Relaxed structures: P-6m2 MoP(10-11) on Pbcn W2C(101)

6 cells of MoP(10-11) on 2 of W2C(101), with [11-2-3] along [1-1-1]; the film is strained by +3.1% and +0.4% in the plane and −0.7% along its normal. The learned potential PET-MAD placed the film on the substrate, for up to three pairs of terminations. DFT then relaxed up to 6 Å on each side of the interface, with the rest of the substrate held and the rest of the film rigid, and the same atoms of each slab alone.

The interface (28 C, 36 Mo, 36 P and 56 W atoms), relaxed in r2SCAN+rVV10:
156
Lattice="6.063 7.0081 0 -6.063 7.0081 0 0 0 38.4" pbc="T T F"
C -3.91 8.512 7.467
C 2.153 8.512 7.467
W -2.263 2.775 7.615
W -2.263 9.783 7.615
W 0.66 2.984 7.695
C 0.709 5.002 7.689
W 0.66 9.992 7.695
C 0.709 12.01 7.689
W -5.207 6.998 8.126
W 0.856 6.998 8.126
W -2.429 7.194 8.242
W 3.634 7.194 8.242
W -3.751 4.924 9.112
W 2.312 4.924 9.112
W -0.75 4.869 9.252
W -0.75 11.877 9.252
C -2.292 3.426 9.507
C -0.736 6.933 9.487
C 5.327 6.933 9.487
C -2.292 10.434 9.507
W -0.71 2.012 9.741
W -0.71 9.02 9.741
W -3.815 8.975 9.788
W 2.248 8.975 9.788
W -2.285 6.793 10.942
W 3.778 6.793 10.942
W -5.303 6.766 10.981
W 0.76 6.766 10.981
C -3.768 5.332 11.208
C 2.295 5.332 11.208
C 0.743 1.848 11.272
C 0.743 8.856 11.272
W -2.277 3.887 11.545
W 0.746 3.945 11.498
W -2.278 10.895 11.545
W 0.746 10.954 11.498
W -0.745 1.69 12.732
W -3.776 8.741 12.684
W -0.745 8.698 12.732
W 2.287 8.741 12.684
C -0.734 3.775 12.991
C -2.297 7.279 12.991
C 3.766 7.279 12.991
C -0.734 10.784 12.991
W -3.776 5.818 13.298
W 2.287 5.818 13.298
W -0.745 5.861 13.25
W -0.745 12.869 13.25
W -2.278 3.635 14.417
W -2.298 10.661 14.409
W 0.751 3.599 14.481
W 0.74 10.628 14.482
C 0.742 5.707 14.715
C 0.737 12.728 14.727
C -3.778 9.213 14.787
C 2.288 9.206 14.762
W -5.323 7.813 15.03
W 0.722 7.807 14.96
W -2.312 7.735 15.054
W 3.799 7.752 15.06
W 2.318 5.642 16.097
W -3.793 5.571 16.178
W -0.723 5.551 16.188
W -0.743 12.584 16.219
C -2.271 4.109 16.417
C -2.307 11.159 16.433
C -0.795 7.615 16.477
C 5.367 7.646 16.546
W -0.783 9.703 16.665
W -0.693 2.719 16.789
W 2.288 9.627 16.811
W 2.284 2.659 16.903
W 0.788 7.53 17.821
W -2.262 7.441 17.966
W -5.199 7.484 17.986
W 3.857 7.507 17.992
C 2.325 6.142 18.197
W 0.703 11.521 18.223
W 0.854 4.62 18.255
C -3.817 5.982 18.335
C 0.592 9.502 18.254
W -2.222 4.652 18.417
W 3.756 4.68 18.432
C 0.658 2.533 18.489
Mo -3.851 9.428 20.04
Mo -0.694 8.353 20.081
Mo -0.749 3.466 20.191
Mo 2.154 7.034 20.218
Mo -0.729 12.952 20.215
Mo -3.878 4.819 20.393
P -1.623 6.064 20.384
P 4.332 8.191 20.363
P -4.747 7.175 20.513
P 1.439 9.508 20.495
P -1.655 10.563 20.485
P 1.315 4.7 20.629
Mo 0.017 1.254 22.25
Mo 0.01 5.922 22.241
Mo -2.959 7.112 22.217
Mo 3.101 4.7 22.258
Mo 3.081 9.384 22.278
Mo 0.066 10.585 22.274
P -0.841 3.57 22.609
P 2.213 7.059 22.638
P -0.808 8.273 22.556
P -3.852 9.392 22.551
P -0.794 12.922 22.609
P -3.831 4.721 22.726
Mo 0.913 3.54 24.32
Mo 3.948 7.028 24.335
Mo 0.894 8.202 24.334
Mo -2.133 9.379 24.323
Mo -2.106 4.693 24.366
Mo 0.904 12.886 24.358
P 0.048 1.197 24.674
P 3.075 4.68 24.678
P 0.047 5.864 24.68
P -2.979 7.032 24.663
P 3.073 9.344 24.691
P 0.033 10.522 24.689
Mo -1.263 2.316 26.417
Mo 1.768 5.82 26.417
Mo -1.263 6.988 26.417
Mo -4.295 8.156 26.417
Mo 1.768 10.492 26.417
Mo -1.263 11.66 26.417
P 0.901 3.479 26.772
P -2.13 4.647 26.772
P 3.932 6.983 26.772
P 0.901 8.151 26.772
P -2.131 9.319 26.772
P 0.901 12.823 26.772
Mo 2.631 3.469 28.489
Mo -0.4 4.637 28.489
Mo -3.432 5.805 28.489
Mo 5.663 6.973 28.489
Mo 2.631 8.141 28.489
Mo -0.4 9.309 28.489
P -1.256 2.325 28.843
P 1.775 5.829 28.843
P -1.256 6.997 28.843
P -4.288 8.165 28.843
P 1.775 10.501 28.843
P -1.256 11.669 28.843
Mo 0.488 2.349 30.461
Mo -2.544 3.517 30.461
Mo 3.519 5.853 30.461
Mo 0.488 7.021 30.461
Mo -2.544 8.189 30.461
Mo 0.488 11.693 30.461
P 2.65 3.476 30.954
P -0.382 4.644 30.954
P -3.413 5.812 30.954
P 5.681 6.98 30.954
P 2.65 8.148 30.954
P -0.382 9.316 30.954

The strained slab of P-6m2 MoP(10-11) alone (36 Mo and 36 P atoms), relaxed in r2SCAN+rVV10:
72
Lattice="6.063 7.0081 0 -6.063 7.0081 0 0 0 24" pbc="T T F"
Mo -0.817 3.597 6.695
Mo -3.848 4.764 6.695
P 1.355 4.753 6.668
P -1.677 5.921 6.668
P -4.708 7.089 6.668
Mo 2.215 7.1 6.695
Mo -0.817 8.269 6.695
P 4.386 8.257 6.668
Mo -3.848 9.436 6.695
P 1.355 9.425 6.668
P -1.677 10.593 6.668
Mo -0.817 12.941 6.695
Mo 0.064 1.291 8.602
Mo 3.096 4.795 8.602
Mo 0.064 5.963 8.602
Mo -2.967 7.131 8.602
Mo 3.096 9.467 8.602
Mo 0.064 10.635 8.602
P -0.801 3.617 8.973
P -3.832 4.785 8.973
P 2.231 7.121 8.973
P -0.801 8.289 8.973
P -3.832 9.457 8.973
P -0.801 12.961 8.973
Mo 0.93 3.614 10.69
Mo -2.101 4.782 10.69
Mo -5.133 5.95 10.69
Mo 3.962 7.118 10.69
Mo 0.93 8.286 10.69
Mo -2.101 9.454 10.69
P 0.068 1.272 11.011
P 3.099 4.776 11.011
P 0.068 5.944 11.011
P -2.964 7.112 11.011
P 3.099 9.448 11.011
P 0.068 10.616 11.011
Mo -1.239 2.413 12.759
Mo 1.793 5.917 12.759
Mo -1.239 7.085 12.759
Mo -4.27 8.253 12.759
Mo 1.793 10.589 12.759
Mo -1.239 11.757 12.759
P 0.925 3.576 13.114
P -2.106 4.744 13.114
P 3.957 7.08 13.114
P 0.925 8.248 13.114
P -2.106 9.416 13.114
P 0.925 12.92 13.114
Mo 2.656 3.565 14.832
Mo -0.376 4.733 14.832
Mo -3.407 5.902 14.832
Mo 5.687 7.069 14.832
Mo 2.656 8.238 14.832
Mo -0.376 9.406 14.832
P -1.232 2.421 15.186
P 1.8 5.925 15.186
P -1.232 7.093 15.186
P -4.263 8.261 15.186
P 1.8 10.598 15.186
P -1.232 11.766 15.186
Mo 0.512 2.445 16.804
Mo -2.519 3.613 16.804
Mo 3.543 5.949 16.804
Mo 0.512 7.117 16.804
Mo -2.519 8.285 16.804
Mo 0.512 11.789 16.804
P 2.674 3.572 17.297
P -0.357 4.74 17.297
P -3.389 5.908 17.297
P 5.706 7.076 17.297
P 2.674 8.244 17.297
P -0.357 9.412 17.297

The interface (28 C, 36 Mo, 36 P and 56 W atoms), relaxed in r2SCAN+rVV10:
156
Lattice="6.063 7.0081 0 -6.063 7.0081 0 0 0 38.4" pbc="T T F"
C -3.912 8.399 7.315
C 2.15 8.399 7.315
W 0.808 2.894 7.529
C 0.673 4.933 7.466
W 0.808 9.902 7.529
C 0.673 11.941 7.466
W -5.305 6.919 7.867
W 0.758 6.919 7.867
W -2.466 7.179 8.021
W 3.597 7.179 8.021
W -3.732 4.923 8.925
W 2.331 4.923 8.925
C -2.271 3.446 9.124
W -0.755 4.829 9.054
C -2.271 10.454 9.124
W -0.755 11.837 9.054
C -0.747 6.939 9.255
C 5.316 6.939 9.255
W -0.745 2.058 9.437
W -0.745 9.067 9.437
W -3.755 9.045 9.469
W 2.308 9.045 9.469
W -5.294 6.781 10.733
W -2.266 6.783 10.685
W 0.769 6.781 10.733
W 3.797 6.783 10.685
C 0.747 1.851 10.964
C -3.774 5.332 10.974
C 2.289 5.332 10.974
C 0.747 8.859 10.964
W 0.733 3.931 11.238
W 0.733 10.939 11.238
W -2.288 3.883 11.304
W -2.288 10.891 11.304
W -3.776 8.741 12.423
W 2.287 8.741 12.423
W -0.745 1.69 12.47
W -0.745 8.698 12.47
C -0.734 3.775 12.73
C -2.297 7.279 12.73
C 3.766 7.279 12.73
C -0.734 10.784 12.73
W -3.776 5.818 13.036
W 2.287 5.818 13.036
W -0.745 5.861 12.989
W -0.745 12.869 12.989
W 0.742 3.606 14.208
W -2.269 3.661 14.171
W -2.273 10.627 14.166
W 0.735 10.624 14.222
C -3.772 9.173 14.447
C 2.297 9.194 14.427
C 0.736 5.699 14.482
C 0.733 12.718 14.47
W 3.77 7.724 14.81
W -5.332 7.789 14.759
W -2.237 7.764 14.792
W 0.747 7.789 14.766
W 2.321 5.596 15.908
W -3.822 5.575 15.954
W -0.724 5.577 15.991
W -0.733 12.534 15.96
C -2.281 4.168 16.214
C -2.248 11.121 16.211
C 5.278 7.634 16.257
C -0.702 7.655 16.308
W 2.243 9.741 16.439
W 2.28 2.696 16.457
W -0.662 9.747 16.488
W -0.773 2.703 16.565
W -5.256 7.464 17.598
W -2.309 7.455 17.674
W 3.9 7.293 17.802
W 0.781 7.481 17.798
C 0.732 2.498 17.966
C 2.293 5.997 17.966
C -3.841 6.013 18.078
C 0.816 9.495 18.146
W 0.748 4.539 18.151
W 3.732 4.529 18.274
W -2.154 4.816 18.276
W 0.741 11.533 18.253
W 3.011 9.481 18.872
W -3.558 9.246 19.098
Mo -4.167 6.62 20.207
Mo -1.332 7.788 20.192
Mo 4.883 5.653 20.343
P 0.809 6.565 20.325
Mo 1.228 8.945 20.418
Mo -1.068 3.319 20.461
P 3.936 7.907 20.482
Mo 1.76 4.407 20.598
P -2.027 10.375 20.58
P -2.055 5.515 20.683
P 0.885 11.468 20.683
P 0.902 2.008 20.798
Mo -0.449 0.903 22.412
Mo -3.422 4.406 22.408
Mo -0.368 5.581 22.425
Mo 2.574 6.768 22.354
Mo -3.37 9.101 22.432
Mo -0.423 10.3 22.423
P -4.303 6.762 22.721
P -1.249 7.902 22.705
P -1.271 3.264 22.812
P 4.75 5.625 22.767
P 1.762 9.076 22.774
P 1.758 4.425 22.9
Mo 0.447 3.274 24.536
Mo 3.499 4.453 24.512
Mo -2.578 6.78 24.489
Mo 0.446 7.955 24.489
Mo 3.489 9.13 24.5
Mo 0.44 12.618 24.483
P -0.414 0.948 24.841
P -3.455 4.472 24.831
P 2.625 6.806 24.812
P -3.435 9.117 24.845
P -0.42 5.636 24.852
P -0.404 10.287 24.854
Mo -1.719 4.496 26.576
Mo 1.312 5.664 26.576
Mo 4.344 6.832 26.576
Mo -4.75 8 26.576
Mo -1.719 9.168 26.576
Mo 1.312 10.336 26.576
P 0.445 3.333 26.931
P 3.477 4.501 26.931
P -2.586 6.837 26.931
P 0.445 8.005 26.931
P 3.477 9.173 26.931
P 0.445 12.677 26.931
Mo -0.856 2.175 28.649
Mo 2.176 3.343 28.649
Mo -3.887 5.679 28.649
Mo -0.856 6.847 28.649
Mo 2.176 8.015 28.649
Mo -0.856 11.519 28.649
P -1.712 4.487 29.003
P 1.319 5.655 29.003
P 4.351 6.823 29.003
P -4.744 7.991 29.003
P -1.712 9.159 29.003
P 1.319 10.327 29.003
Mo 0.032 4.463 30.621
Mo 3.063 5.631 30.621
Mo -2.999 7.967 30.621
Mo 0.032 9.135 30.621
Mo 3.064 10.303 30.621
Mo 0.032 13.807 30.621
P -0.837 2.168 31.114
P 2.194 3.336 31.114
P -3.869 5.672 31.114
P -0.838 6.84 31.114
P 2.194 8.008 31.114
P -0.838 11.512 31.114

The interface (28 C, 36 Mo, 36 P and 56 W atoms), relaxed in r2SCAN+rVV10:
156
Lattice="6.063 7.0081 0 -6.063 7.0081 0 0 0 38.4" pbc="T T F"
W -3.498 5.11 7.225
W 2.565 5.11 7.225
W -2.323 2.931 8.029
C -3.831 8.544 8.017
C 2.232 8.544 8.017
W -2.323 9.939 8.029
W 0.682 2.938 8.129
C 0.723 5.04 8.063
W 0.682 9.946 8.129
C 0.723 12.048 8.063
W -5.189 7.06 8.624
W -2.441 7.09 8.607
W 0.874 7.06 8.624
W 3.622 7.09 8.607
W -3.773 4.843 9.716
W -0.675 4.824 9.652
W 2.29 4.843 9.716
W -0.675 11.832 9.652
C -0.771 6.902 9.928
C 5.292 6.902 9.928
C -2.245 3.395 9.996
C -2.245 10.403 9.996
W -0.689 1.988 10.208
W -0.689 8.996 10.208
W -3.78 8.96 10.297
W 2.283 8.96 10.297
W -5.323 6.759 11.444
W -2.284 6.801 11.411
W 0.74 6.759 11.444
W 3.779 6.801 11.411
C 0.743 1.841 11.746
C 0.743 8.849 11.746
C -3.765 5.354 11.762
C 2.298 5.354 11.762
W -2.27 3.882 12.035
W 0.746 3.939 11.992
W -2.27 10.89 12.035
W 0.746 10.947 11.992
W -0.745 1.69 13.221
W -3.776 8.741 13.173
W -0.745 8.698 13.221
W 2.287 8.741 13.173
C -0.734 3.775 13.48
C -2.297 7.279 13.48
C 3.766 7.279 13.48
C -0.734 10.784 13.48
W -0.757 5.858 13.734
W -0.745 12.865 13.72
W -3.785 5.826 13.771
W 2.272 5.83 13.775
W -2.325 3.651 14.908
W -2.3 10.64 14.936
W 0.714 3.626 14.996
W 0.722 10.618 14.985
C 0.728 5.715 15.229
C 2.278 9.198 15.235
C 0.74 12.704 15.221
C -3.801 9.22 15.288
W 3.749 7.714 15.522
W -5.325 7.801 15.466
W -2.271 7.785 15.534
W 0.722 7.808 15.477
W -0.813 5.549 16.648
W -3.681 5.562 16.612
W 2.343 5.55 16.648
W -0.716 12.486 16.715
C -2.264 4.086 17.044
C 5.219 7.54 16.97
C -0.762 7.649 16.994
C -2.288 11.121 17.043
W -0.771 2.624 17.075
W -0.73 9.771 17.246
W 2.373 9.596 17.312
W 2.278 2.665 17.393
W -5.364 7.497 18.303
W 3.593 7.391 18.396
W -2.348 7.676 18.416
W 0.676 7.496 18.475
W 0.625 4.557 18.613
C -3.697 6.203 18.563
C 2.162 5.922 18.734
C 0.816 9.615 18.794
W 0.983 11.682 18.757
C 0.303 2.496 18.896
Mo -0.659 9.983 20.343
Mo 2.607 4.446 20.429
Mo 2.276 9.068 20.384
Mo -0.631 1.005 20.536
Mo -0.787 5.596 20.519
P -2.839 9.001 20.51
Mo -3.788 6.647 20.585
P 0.287 3.338 20.703
P -2.859 4.347 20.672
P 0.071 12.606 20.741
P 3.322 6.862 20.81
P 0.18 7.791 20.849
Mo 1.56 2.065 22.466
Mo -1.526 3.252 22.478
Mo 4.522 5.593 22.528
Mo 1.549 6.735 22.532
Mo -1.595 7.91 22.528
Mo 1.493 11.4 22.531
P 2.377 4.389 22.823
P -0.674 10.23 22.814
P -0.619 0.93 22.916
P -0.666 5.595 22.886
P -3.7 6.722 22.949
P 2.371 9.085 22.851
Mo 0.647 4.423 24.571
Mo -2.394 5.586 24.613
Mo -5.419 6.764 24.614
Mo 3.68 7.925 24.586
Mo 0.636 9.092 24.585
Mo -2.385 10.264 24.579
P 1.51 2.105 24.924
P -1.527 3.264 24.917
P 4.537 5.587 24.946
P 1.506 6.774 24.945
P -1.523 7.944 24.938
P 1.503 11.425 24.933
Mo -0.217 2.136 26.669
Mo 2.815 5.64 26.669
Mo -0.217 6.808 26.669
Mo -3.248 7.976 26.669
Mo 2.815 10.312 26.669
Mo -0.217 11.48 26.669
P 0.65 4.477 27.024
P -2.381 5.645 27.024
P -5.413 6.813 27.024
P 3.682 7.981 27.024
P 0.65 9.149 27.024
P -2.381 10.317 27.024
Mo 1.951 3.319 28.742
Mo -1.08 4.487 28.742
Mo -4.112 5.655 28.742
Mo 4.983 6.823 28.742
Mo 1.951 7.991 28.742
Mo -1.08 9.159 28.742
P -0.224 2.127 29.096
P 2.808 5.631 29.096
P -0.224 6.799 29.096
P -3.255 7.967 29.096
P 2.808 10.303 29.096
P -0.224 11.471 29.096
Mo 1.064 5.607 30.714
Mo -1.968 6.775 30.714
Mo -4.999 7.943 30.714
Mo 4.095 9.111 30.714
Mo 1.064 10.279 30.714
Mo -1.968 11.447 30.714
P 1.933 3.312 31.207
P -1.098 4.48 31.207
P -4.13 5.648 31.207
P 4.965 6.816 31.207
P 1.933 7.984 31.207
P -1.098 9.152 31.207
